Relaxed structures: amorphous Sb30Ga12Se33Te25

A learned potential made each cell by melting and quenching, and DFT then relaxed it at 0 K.

A cell of the glass, with its volume free (12 Ga, 30 Sb, 33 Se and 25 Te atoms), relaxed in r2SCAN+rVV10:
100
Lattice="14.8016 0 0 0 14.8016 0 0 0 14.8016" pbc="T T T"
Se 1.763 12.079 0.031
Sb 6.109 9.371 0.115
Ga 1.872 9.577 0.239
Se 14.491 8.652 0.35
Sb 10.498 8.028 0.492
Se 5.543 12.206 0.45
Se 2.841 0.962 0.638
Se 12.559 5.417 0.828
Se 9.067 4.016 1.522
Te 4.716 4.802 1.492
Te 8.655 9.959 1.496
Ga 3.564 11.826 1.715
Sb 14.451 12.039 1.802
Sb 8.516 6.567 1.95
Ga 3.172 2.816 2.058
Se 3.308 9.487 2.207
Sb 7.435 13.112 2.18
Se 0.942 4.168 2.265
Sb 2.506 6.364 2.269
Se 6.08 0.486 2.542
Te 14.134 14.705 2.593
Ga 1.902 0.261 2.74
Sb 11.271 3.017 3.413
Se 2.919 13.008 3.7
Te 10.055 0.513 3.781
Se 10.742 7.235 3.767
Te 11.412 11.108 4.168
Se 2.873 1.898 4.277
Te 7.067 3.468 4.323
Se 14.619 8.37 4.345
Te 6.59 11.953 4.612
Sb 9.335 9.215 4.71
Sb 4.984 14.396 4.715
Te 3.302 6.558 4.954
Se 13.329 2.587 5.163
Sb 13.771 5.356 5.169
Sb 2.136 9.191 5.197
Sb 9.654 4.725 5.331
Se 0.083 11.987 5.432
Sb 8.045 1.121 5.692
Sb 13.302 10.002 6.009
Te 7.329 6.866 6.214
Sb 11.811 13.707 6.376
Sb 5.875 4.483 6.668
Te 11.877 6.132 7.099
Te 0.901 5.064 7.175
Se 5.469 9.507 7.295
Se 3.451 12.827 7.256
Te 9.672 2.727 7.392
Te 0.628 0.556 7.455
Se 9.437 13.901 7.487
Sb 12.622 1.607 7.553
Te 10.101 9.593 7.561
Se 1.494 9.35 7.817
Sb 0.516 12.5 7.959
Te 4.248 1.849 8.234
Ga 3.562 10.619 8.279
Se 12.685 12.287 8.398
Sb 8.149 11.745 8.518
Sb 8.687 7.351 8.643
Sb 13.633 4.524 9.019
Te 3.7 6.051 9.2
Ga 4.008 14.114 9.214
Te 6.489 8.97 9.597
Sb 6.822 1.377 9.69
Ga 3.149 3.571 9.931
Se 7.213 4.565 9.996
Se 6.255 13.563 9.978
Ga 0.661 0.793 10.095
Sb 13.041 8.803 10.162
Se 0.837 3.185 10.528
Se 3.837 10.697 10.643
Te 9.938 12.422 10.58
Te 13.087 0.042 10.945
Se 9.592 1.648 10.892
Sb 2.201 8.673 10.904
Te 14.329 6.505 11.101
Te 2.527 14.28 11.316
Sb 5.51 5.979 11.404
Te 0.063 10.68 11.354
Ga 8.607 3.701 11.741
Sb 12.845 2.459 12.319
Se 11.565 9.129 12.28
Sb 5.59 1.249 12.38
Te 4.022 3.643 12.435
Se 10.341 5.175 12.539
Se 7.193 10.152 12.621
Sb 8.921 7.571 12.841
Ga 9.208 1.049 13.181
Sb 9.289 11.66 13.203
Te 3.402 8.124 13.416
Ga 13.417 10.073 13.566
Se 7.419 2.714 13.687
Se 8.002 13.91 13.781
Se 14.733 2.234 14.099
Se 6.97 6.643 14.333
Se 11.254 1.69 14.362
Sb 0.085 4.757 14.605
Te 12.574 12.316 14.582
Ga 10.798 4.108 14.697

A cell of the glass, with its volume free (12 Ga, 30 Sb, 33 Se and 25 Te atoms), relaxed in r2SCAN+rVV10:
100
Lattice="14.7532 0 0 0 14.7532 0 0 0 14.7532" pbc="T T T"
Te 13.156 13.204 0.088
Sb 5.452 12.844 0.444
Sb 1.654 6.609 0.455
Se 14.126 3.913 0.658
Te 4.53 0.671 1.046
Se 10.987 9.49 1.085
Sb 0.804 1.79 1.154
Te 0.156 8.897 1.236
Sb 10.761 12.067 1.246
Sb 7.844 1.086 1.254
Ga 6.555 4.455 1.402
Se 4.591 5.748 1.668
Te 6.855 9.307 1.66
Se 8.578 5.817 1.802
Se 10.234 2.199 1.859
Se 3.746 12.176 2.314
Sb 13.411 0.277 2.459
Se 12.103 6.355 2.794
Ga 13.808 4.542 2.944
Ga 4.843 10.228 3.076
Te 7.798 13.545 3.074
Se 2.103 2.615 3.247
Se 6.8 2.754 3.155
Ga 9.074 3.805 3.181
Ga 14.116 7.625 3.441
Ga 7.755 7.461 3.453
Se 0.911 5.84 3.738
Se 3.119 8.649 3.708
Sb 1.258 10.604 3.744
Se 0.455 13.692 3.766
Te 11.644 12.007 3.896
Se 9.643 8.537 4.377
Ga 1.81 0.697 4.602
Te 12.944 2.685 4.589
Sb 10.036 14.183 4.662
Ga 10.827 6.515 4.899
Se 5.95 6.894 4.919
Se 14.25 9.286 5.146
Se 4.224 0.118 5.154
Se 9.625 4.47 5.401
Te 6.125 10.865 5.398
Sb 6.62 4.473 5.899
Te 3.66 4.084 6.019
Ga 4.423 12.717 6.33
Sb 4.113 9.005 6.366
Sb 0.042 3.573 6.532
Te 2.206 11.278 6.572
Se 9.29 12.863 6.804
Se 1.066 1.182 6.886
Sb 11.377 9.53 6.852
Te 12.353 6.864 7.037
Sb 3.94 1.586 7.416
Te 6.952 1.652 7.489
Te 13.425 13.009 7.844
Te 9.11 8.43 8.263
Sb 10.837 14.329 8.286
Te 12.678 3.157 8.374
Te 6.881 5.647 8.454
Sb 3.639 5.836 8.572
Te 1.46 7.844 8.767
Te 5.283 13.219 8.785
Te 13.027 10.501 8.929
Se 5.261 9.263 8.994
Sb 7.483 10.666 9.187
Sb 10.094 5.903 9.547
Sb 3.362 11.299 9.6
Se 2.514 3.797 9.697
Se 1.97 13.926 9.721
Sb 6.764 3.159 9.856
Te 9.538 2.56 10.216
Se 10.411 12.869 10.366
Sb 13.84 3.812 10.882
Sb 12.539 6.475 11.008
Sb 14.444 13.67 10.97
Se 4.501 6.517 11.32
Sb 2.52 8.325 11.387
Se 8.351 6.193 11.48
Sb 8.447 14.156 11.543
Se 5.026 0.9 11.601
Te 10.835 9.578 11.572
Ga 3.163 14.236 11.825
Ga 2.8 4.844 11.863
Te 0.112 10.973 11.886
Sb 6.894 10.152 11.995
Se 12.657 1.926 12.217
Se 0.951 6.476 12.5
Te 3.954 11.906 12.766
Sb 10.306 2.807 12.97
Sb 8.899 8.231 13.005
Se 8.129 12.124 13.203
Se 1.129 14.607 13.182
Se 9.765 0.315 13.615
Ga 4.763 2.137 13.621
Se 2.772 3.457 13.739
Te 11.881 6.303 13.738
Te 6.979 3.551 13.76
Sb 12.551 9.088 13.791
Sb 1.289 12.122 14.222
Se 3.342 8.636 14.507
Sb 5.55 7.342 14.656

A cell of the glass, with its volume free (12 Ga, 30 Sb, 33 Se and 25 Te atoms), relaxed in r2SCAN+rVV10:
100
Lattice="14.7512 0 0 0 14.7512 0 0 0 14.7512" pbc="T T T"
Te 10.793 8.973 0.033
Te 5.46 12.154 0.102
Se 0.663 1.802 0.22
Te 0.718 12.512 0.338
Sb 12.771 13.42 0.394
Se 9.246 13.43 0.635
Sb 7.574 4.444 0.901
Te 14.43 8.48 0.859
Se 2.288 5.527 1.13
Sb 5.931 0.625 1.224
Ga 6.45 10.008 1.253
Te 11.43 1.965 1.438
Sb 13.853 3.569 1.389
Te 4.759 8.039 1.481
Se 11.245 5.972 1.675
Ga 1.173 14.713 1.711
Te 5.239 3.288 2.183
Se 3.537 14.678 2.475
Ga 9.506 12.061 2.648
Sb 9.89 3.968 2.911
Te 12.042 11.44 2.876
Sb 14.447 6.546 2.999
Sb 10.417 7.839 3.282
Se 7.709 10.492 3.265
Se 2.828 11.371 3.403
Sb 0.752 9.829 3.581
Se 0.036 14.514 3.788
Sb 6.481 12.959 3.974
Sb 11.676 0.629 4.318
Se 1.753 7.561 4.275
Se 8.909 13.571 4.442
Ga 3.506 1.03 4.666
Se 2.348 3.109 4.718
Ga 1.481 12.847 4.743
Te 8.843 6.18 5.014
Te 12.715 7.724 4.954
Sb 6.385 7.609 5.234
Te 9.376 1.974 5.339
Se 13.188 2.555 5.26
Se 5.831 0.757 5.403
Te 5.116 5.144 5.578
Sb 12.249 11.077 5.741
Se 5.468 11.727 6.149
Te 0.295 10.982 6.241
Se 2.539 14.303 6.409
Sb 11.284 3.677 6.66
Se 12.03 13.57 6.677
Se 9.284 10.692 6.863
Ga 4.907 13.959 7.005
Sb 1.65 2.795 7.21
Te 0.969 5.496 7.641
Ga 7.056 10.683 7.704
Ga 10.027 12.879 7.887
Te 6.523 8.161 7.985
Se 8.278 14.48 7.952
Se 4.041 2.634 8.3
Sb 10.117 8.296 8.294
Sb 4.818 5.084 8.371
Se 3.274 10.453 8.382
Se 12.56 9.182 8.46
Se 11.477 1.995 8.614
Te 14.594 12.657 9.255
Se 4.838 14.258 9.398
Te 7.47 4.486 9.474
Te 11.689 5.79 9.519
Ga 4.428 11.873 9.917
Ga 7.227 13.68 9.881
Ga 12.523 11.101 9.968
Sb 3.212 7.524 10.064
Ga 1.616 10.865 10.088
Se 6.822 11.271 10.064
Se 10.493 12.287 10.116
Sb 14.287 2.155 10.219
Sb 0.092 5.035 10.318
Sb 10.517 3.453 10.639
Te 0.721 8.545 10.928
Te 9.31 8.809 11.039
Te 1.882 1.177 11.448
Te 2.742 4.977 11.478
Sb 7.546 6.351 11.713
Se 3.014 11.866 11.846
Te 4.995 8.577 11.975
Sb 0.519 13.509 12.035
Se 7.982 14.419 12.051
Se 13.109 10.239 12.17
Sb 11.41 7.258 12.269
Te 12.445 14.255 12.339
Sb 6.362 2.336 12.462
Sb 12.628 2.598 12.589
Se 9.7 5.339 12.968
Se 5.571 4.697 13.4
Sb 11.28 11.58 13.447
Sb 7.95 12.205 13.459
Se 4.608 0.794 13.742
Sb 1.368 6.886 13.79
Se 13.558 4.83 13.869
Sb 3.214 9.133 14.159
Se 8.143 2.189 14.454
Sb 3.297 3.525 14.575
Te 8.044 8.338 14.723

A cell of the glass, with its volume free (12 Ga, 30 Sb, 33 Se and 25 Te atoms), relaxed in r2SCAN+rVV10:
100
Lattice="14.607 0 0 0 14.607 0 0 0 14.607" pbc="T T T"
Se 12.321 2.719 0.044
Se 4.713 2.398 0.105
Sb 14.581 12.653 0.211
Se 8.282 5.475 0.37
Te 4.538 6.046 0.543
Se 1.255 1.942 0.639
Ga 14.536 8.158 0.623
Sb 6.681 0.84 0.705
Se 7.65 11.177 0.861
Sb 2.491 13.985 0.887
Te 0.307 5.559 1
Te 3.679 11.096 1.017
Sb 9.509 3.391 1.492
Ga 9.779 11.871 1.637
Te 10.346 14.407 1.622
Sb 8.277 7.73 1.684
Ga 13.752 1.839 1.826
Se 10.952 7.383 1.877
Se 14.01 9.734 2.339
Ga 5.884 11.936 2.278
Sb 5.048 8.351 2.406
Se 7.11 2.862 2.461
Te 13.316 13.892 2.55
Se 5.472 14.241 2.912
Te 3.482 3.487 3.316
Ga 11.988 8.99 3.425
Te 1.503 13.856 3.525
Sb 1.273 5.149 3.804
Se 10.115 10.564 3.764
Te 6.915 6.64 3.856
Se 3.031 7.996 3.903
Sb 2.112 10.512 3.991
Te 13.824 3.162 4.068
Se 6.138 10.603 4.314
Sb 7.992 14.13 4.348
Te 10.292 3.224 4.847
Sb 7.646 2.302 5.141
Se 10.73 14.288 5.38
Te 12.575 7.477 5.474
Sb 4.228 11.906 5.509
Sb 2.525 2.008 5.569
Sb 9.889 6.443 5.551
Ga 10.557 11.925 5.75
Te 1.062 9.678 6.491
Se 14.554 14.368 6.51
Se 12.552 10.977 6.736
Se 8.899 8.609 6.847
Te 2.236 4.557 6.948
Sb 6.687 13.746 6.949
Se 4.655 1.409 6.951
Te 4.913 7.938 7.114
Te 6.992 4.913 7.268
Se 13.007 4.843 7.453
Se 8.857 11.996 7.532
Sb 13.015 1.556 7.655
Ga 9.953 14.189 7.698
Sb 10.341 4.626 7.796
Sb 3.474 10.278 7.806
Se 8.178 1.19 7.911
Ga 13.602 12.782 8.019
Sb 11.537 8.824 8.325
Sb 4.584 3.946 8.5
Sb 7.506 7.433 8.792
Se 11.916 14.208 9.158
Te 3.872 6.683 9.417
Sb 2.466 14.527 9.529
Se 0.096 2.075 9.566
Sb 14.545 4.751 9.553
Te 14.254 8.314 9.604
Se 10.048 6.648 9.702
Te 0.852 12.151 9.76
Se 4.562 12.936 9.937
Te 6.996 10.33 10.182
Te 11.252 10.897 10.5
Te 11.01 2.709 10.784
Se 5.912 2.085 10.873
Te 8.763 13.983 11.01
Ga 6.15 14.335 11.201
Sb 4.694 9.326 11.482
Te 12.597 4.743 11.664
Se 6.772 5.919 11.711
Te 2.54 4.479 11.853
Sb 13.73 9.818 11.88
Se 2.439 0.542 12.134
Sb 8.88 11.357 12.136
Sb 9.353 5.739 12.307
Ga 4.129 2.358 12.409
Sb 3.763 11.826 12.71
Sb 0.099 1.893 12.853
Se 9.243 8.336 12.862
Se 13.623 14.057 12.892
Sb 10.808 0.935 13.302
Te 1.763 8.692 13.349
Se 5.843 13.234 13.336
Se 12.895 7.758 13.403
Sb 6.201 7.762 13.467
Se 8.679 2.471 13.745
Ga 2.278 6.125 13.879
Ga 10.987 8.782 14.441
Se 11.324 11.121 14.552

A cell of the glass, with its volume free (12 Ga, 30 Sb, 33 Se and 25 Te atoms), relaxed in r2SCAN+rVV10:
100
Lattice="14.59 0 0 0 14.59 0 0 0 14.59" pbc="T T T"
Se 5.818 7.893 0.001
Sb 4.888 13.529 0.052
Sb 0.299 14.544 0.133
Te 7.899 0.18 0.494
Ga 10.33 9.377 0.454
Sb 10.325 13.37 0.489
Se 2.309 12.863 0.614
Se 13.359 12.355 0.746
Se 9.856 3.613 0.95
Sb 12.805 6.305 0.863
Se 9.728 7.088 0.871
Te 5.912 3.293 1.095
Te 14.226 3.732 1.103
Ga 6.919 9.62 1.286
Se 2.985 5.777 1.396
Sb 3.234 9.619 1.824
Te 14.496 8.362 1.903
Se 5.259 11.356 2.021
Sb 4.392 1.113 2.152
Se 11.026 10.503 2.485
Sb 8.159 2.489 2.647
Sb 5.239 5.946 2.731
Se 10.903 14.304 2.922
Se 0.382 0.309 3.074
Sb 2.027 4.122 3.143
Sb 12.363 3.031 3.258
Se 7.708 8.742 3.369
Sb 2.523 13.414 3.392
Sb 13.084 12.963 3.493
Sb 12.333 5.872 3.711
Te 1.421 10.883 3.74
Se 3.991 8.215 3.927
Sb 7.341 13.048 4.031
Se 5.932 0.643 4.223
Te 8.54 4.932 4.302
Sb 10.593 8.795 4.387
Te 0.438 5.89 4.719
Te 4.286 4.568 4.949
Ga 5.96 9.357 4.877
Sb 14.288 2.793 5.428
Se 5.448 11.746 5.416
Te 9.919 2.87 5.545
Te 13.091 9.743 5.522
Te 12.593 0.288 5.895
Se 9.354 10.477 6.125
Se 8.476 13.763 6.28
Te 2.507 14.032 6.434
Te 6.416 7.731 6.912
Te 10.3 6.572 7.158
Se 3.114 9.768 7.164
Sb 11.741 11.511 7.228
Ga 6.542 12.849 7.428
Te 6.247 2.708 7.492
Se 13.071 3.842 7.478
Se 2.48 2.937 7.776
Sb 0.033 14.581 7.831
Ga 2.267 11.827 7.932
Sb 12.85 7.545 8.088
Sb 8.93 2.293 8.201
Sb 8.874 8.907 8.232
Ga 5.121 9.496 8.445
Se 14.409 12.069 8.463
Ga 0.526 4.025 8.716
Sb 3.892 4.916 8.737
Sb 5.34 0.323 8.777
Se 1.515 6.255 8.845
Se 6.831 11.108 9.102
Te 11.646 9.727 9.439
Sb 10.246 4.613 9.586
Sb 9.596 13.621 9.562
Te 11.721 0.92 9.78
Se 3.344 12.354 10.007
Sb 7.678 5.705 10.444
Sb 1.898 0.47 10.472
Se 12.861 6.523 10.511
Te 4.405 8.127 10.604
Te 7.352 0.312 10.783
Se 0.577 9.568 10.919
Ga 0.564 7.168 10.964
Te 0.154 2.817 11.07
Se 4.218 4.146 11.168
Ga 2.846 10.243 11.157
Se 8.838 7.793 11.491
Te 10.538 12.194 11.812
Ga 12.249 14.171 11.939
Te 0.206 13.304 12.028
Ga 2.085 4.239 12.244
Te 11.334 4.435 12.44
Te 4.038 0.893 12.477
Sb 6.133 9.489 12.54
Se 7.524 4.665 12.841
Se 1.312 6.314 13.044
Ga 9.451 6.175 13.245
Se 3.944 10.827 13.225
Sb 9.448 2.42 13.287
Se 12.055 9.321 13.323
Se 11.75 0.84 13.966
Te 2.431 2.395 14.207
Sb 14.324 10.083 14.228
Se 8.403 10.729 14.376

A cell of the glass, with its volume free (12 Ga, 30 Sb, 33 Se and 25 Te atoms), relaxed in r2SCAN+rVV10:
100
Lattice="14.6612 0 0 0 14.6612 0 0 0 14.6612" pbc="T T T"
Se 1.9 3.075 0.031
Ga 4.243 3.439 0.215
Ga 2.579 14.49 0.485
Se 12.845 12.983 0.554
Se 3.198 12.075 0.672
Sb 13.309 0.824 0.781
Se 4.686 1.081 0.791
Se 13.496 4.508 0.995
Se 10.242 6.502 1.149
Sb 12.793 7.04 1.4
Sb 8.519 1.501 1.679
Ga 3.602 7.265 1.803
Te 5.348 5.162 1.917
Ga 8.064 9.78 2.234
Te 0.5 10.195 2.217
Se 1.476 6.293 2.264
Se 1.082 0.063 2.396
Te 10.576 3.442 2.406
Ga 14.36 12.687 2.351
Se 9.675 14.083 2.646
Se 10.317 10.373 2.937
Ga 2.976 10.902 2.917
Se 6.695 11.697 2.874
Sb 11.764 0.905 3.311
Se 4.13 8.907 3.437
Te 6.8 2.139 3.905
Te 7.227 7.903 3.967
Sb 4.315 14.338 4.172
Sb 1.961 3.292 4.255
Te 13.182 6.84 4.306
Se 13.026 13.046 4.397
Sb 13.351 9.69 4.641
Sb 9.956 7.33 4.665
Se 2.925 12.243 4.906
Te 13.903 2.65 4.974
Sb 9.543 11.613 5.067
Sb 6.812 10.499 5.284
Te 9.944 4.641 5.54
Se 2.852 1.274 5.736
Sb 8.422 0.809 5.769
Se 5.776 5.001 5.761
Sb 14.384 14.621 6.036
Te 1.76 5.468 6.114
Sb 6.241 13.527 6.235
Te 0.881 9.776 6.466
Se 11.264 10.334 6.665
Ga 7.799 4.561 6.959
Sb 5.19 2.181 7.33
Se 4.933 7.761 7.262
Ga 4.022 5.418 7.395
Te 11.947 0.215 7.453
Sb 10.059 8.063 7.532
Se 7.929 2.279 7.936
Sb 11.925 3.385 8.044
Se 8.015 9.633 8.148
Te 4.023 10.004 8.213
Te 12.637 6.155 8.548
Te 5.01 14.307 8.597
Ga 6.776 7.682 8.834
Se 8.281 5.866 8.889
Sb 14.576 8.759 8.936
Sb 0.439 4.527 9.025
Te 1.266 0.746 9.113
Te 9.327 13.032 9.143
Se 4.238 3.796 9.156
Sb 12.17 12.197 9.22
Te 1.885 6.928 9.832
Sb 13.338 1.559 9.961
Te 0.686 11.22 10.165
Te 11.185 9.812 10.545
Te 10.704 3.491 10.701
Sb 3.724 9.56 11.013
Sb 8.548 11.05 11.066
Ga 11.469 6.019 11.179
Te 6.136 8.159 11.308
Te 5.013 12.104 11.501
Sb 2.15 2.004 11.576
Se 14.593 3.497 11.585
Te 12.582 13.504 11.715
Sb 10.025 0.019 11.756
Sb 7.125 3.31 11.819
Se 6.554 0.732 11.868
Se 9.44 7.068 11.933
Se 13.262 6.831 12.5
Ga 12.788 9.215 12.625
Se 4.814 4.372 12.664
Te 0.42 10.462 12.825
Te 1.39 14.317 12.854
Se 9.068 12.69 13.224
Sb 6.045 6.545 13.97
Se 10.827 1.193 14.144
Se 3.798 7.856 14.127
Ga 9.894 8.152 14.055
Se 8.053 3.865 14.158
Sb 10.77 3.926 14.208
Sb 5.547 11.656 14.242
Sb 6.85 14.315 14.238
Sb 1.003 5.507 14.511
Se 11.505 9.838 14.498
Se 7.731 9.123 14.592
